Relaxed point defects in IrS2 (P-3m1)

Each is one defect in a periodic cell, named by the atoms that it adds and removes. Nearby atoms may have rearranged, and its site needn't be the most stable one. Unless it was free, the lattice is the bulk crystal's, which may come from another functional.

One Ir vacancy (Ir17S36), relaxed in r2SCAN:
53
Lattice="10.5695 0 0 -5.2848 9.1535 0 21.1391 12.2047 9.8482" pbc="T T T"
Ir 3.449 0 0
Ir 7.12 0 0
Ir -1.725 2.987 0
Ir 1.725 2.987 0
Ir -3.56 6.166 0
Ir 3.56 6.166 0
Ir 5.285 3.051 0.073
S 1.757 5.088 1.16
S 8.813 5.088 1.16
S 0 8.131 1.16
S 3.507 2.025 1.256
S 7.063 2.025 1.256
S 10.57 2.313 1.322
S 5.285 5.104 1.256
S 3.282 7.997 1.322
S 7.288 7.997 1.322
S 8.807 7.12 3.691
S 12.332 7.12 3.691
S 15.854 7.109 3.735
S 7.055 10.176 3.735
S 10.57 10.178 3.715
S 14.084 10.176 3.735
S 5.285 13.22 3.691
S 8.814 13.218 3.715
S 12.325 13.218 3.715
Ir 10.57 6.102 4.924
Ir 14.08 6.102 4.924
Ir 17.628 6.102 4.924
Ir 8.814 9.143 4.924
Ir 12.325 9.143 4.924
Ir 15.854 9.153 4.932
Ir 7.04 12.216 4.924
Ir 10.57 12.205 4.916
Ir 14.099 12.216 4.924
S 14.099 8.14 6.133
S 17.61 8.14 6.133
S 12.34 11.183 6.113
S 15.854 11.181 6.133
S 19.369 11.183 6.113
S 10.57 14.249 6.113
S 21.139 8.138 6.157
S 14.092 14.238 6.157
S 17.617 14.238 6.157
S 19.136 13.361 8.526
S 23.142 13.361 8.526
S 15.854 19.045 8.526
S 21.139 16.254 8.592
S 19.361 19.333 8.592
S 22.917 19.333 8.592
S 26.424 13.227 8.688
S 17.611 16.27 8.688
S 24.667 16.27 8.688
Ir 21.139 18.307 9.775
